Relaxed crystal structures

Ti2Ta2GaC3 (P63/mmc), relaxed in r2SCAN:
{"group": "P6_3/mmc", "cell": {"a": 3.119, "c": 23.528}, "sites": [["Ta", "4f", "1/3", "2/3", 0.0561], ["Ti", "4e", 0, 0, 0.159], ["Ga", "2c", "1/3", "2/3", 0.25], ["C", "2a", 0, 0, 0], ["C", "4f", "2/3", "1/3", 0.1116]]}

Ti2TaGaC2 (P63/mmc), relaxed in r2SCAN:
{"group": "P6_3/mmc", "cell": {"a": 3.12, "c": 18.233}, "sites": [["Ta", "2a", 0, 0, 0], ["Ti", "4f", "1/3", "2/3", 0.1322], ["Ga", "2b", 0, 0, 0.25], ["C", "4f", "2/3", "1/3", 0.0731]]}

Ti2TaSiC2 (P63/mmc), relaxed in r2SCAN:
{"group": "P6_3/mmc", "cell": {"a": 3.105, "c": 17.75}, "sites": [["Ta", "2a", 0, 0, 0], ["Ti", "4f", "1/3", "2/3", 0.1381], ["Si", "2b", 0, 0, 0.25], ["C", "4f", "2/3", "1/3", 0.0743]]}

Ti2Ta5Ga3C4 (P63/mmc), relaxed in r2SCAN:
{"group": "P6_3/mmc", "cell": {"a": 3.112, "c": 45.378}, "sites": [["Ta", "2a", 0, 0, 0], ["C", "4f", "2/3", "1/3", 0.0293], ["Ti", "4f", "1/3", "2/3", 0.0533], ["Ga", "4e", 0, 0, 0.1002], ["Ta", "4f", "1/3", "2/3", 0.1482], ["C", "4f", "2/3", "1/3", 0.1753], ["Ta", "4e", 0, 0, 0.2026], ["Ga", "2c", "1/3", "2/3", 0.25]]}

Ti2Ta5Ga3C4 (P63/mmc), relaxed in PBEsol:
{"group": "P6_3/mmc", "cell": {"a": 3.094, "c": 45.117}, "sites": [["Ta", "2a", 0, 0, 0], ["C", "4f", "2/3", "1/3", 0.0294], ["Ti", "4f", "1/3", "2/3", 0.0531], ["Ga", "4e", 0, 0, 0.0999], ["Ta", "4f", "1/3", "2/3", 0.1482], ["C", "4f", "2/3", "1/3", 0.1752], ["Ta", "4e", 0, 0, 0.2023], ["Ga", "2c", "1/3", "2/3", 0.25]]}

Ti2Ta5Ga3C4 (R-3m), relaxed in r2SCAN:
{"group": "R-3m", "cell": {"a": 3.118, "c": 68.1}, "sites": [["Ta", "3a", 0, 0, 0], ["C", "6c", 0, 0, 0.3139], ["Ti", "6c", 0, 0, 0.3688], ["Ga", "6c", 0, 0, 0.0666], ["Ta", "6c", 0, 0, 0.4322], ["C", "6c", 0, 0, 0.2166], ["Ta", "6c", 0, 0, 0.1345], ["Ga", "3b", 0, 0, 0.5]]}

Ti2Ta5Ga3C4 (Pmma), relaxed in PBEsol:
{"group": "Pmma", "cell": {"a": 45.306, "b": 3.087, "c": 5.348}, "sites": [["Ta", "2a", 0, 0, 0], ["Ta", "2d", 0, 0.5, 0.5], ["C", "4i", 0.0292, 0, 0.6643], ["C", "4j", 0.0293, 0.5, 0.1693], ["Ti", "4i", 0.0539, 0, 0.3334], ["Ta", "4j", 0.0545, 0.5, 0.8355], ["Ga", "4i", 0.1019, 0, 0.0011], ["Ga", "4j", 0.1015, 0.5, 0.4996], ["Ta", "4i", 0.1489, 0, 0.335], ["Ti", "4j", 0.1493, 0.5, 0.8331], ["C", "4i", 0.1748, 0, 0.6693], ["C", "4j", 0.1751, 0.5, 0.1648], ["Ta", "4i", 0.2022, 0, -0.001], ["Ta", "4j", 0.2025, 0.5, 0.5015], ["Ga", "2e", 0.25, 0, 0.3318], ["Ga", "2f", 0.25, 0.5, 0.8355]]}
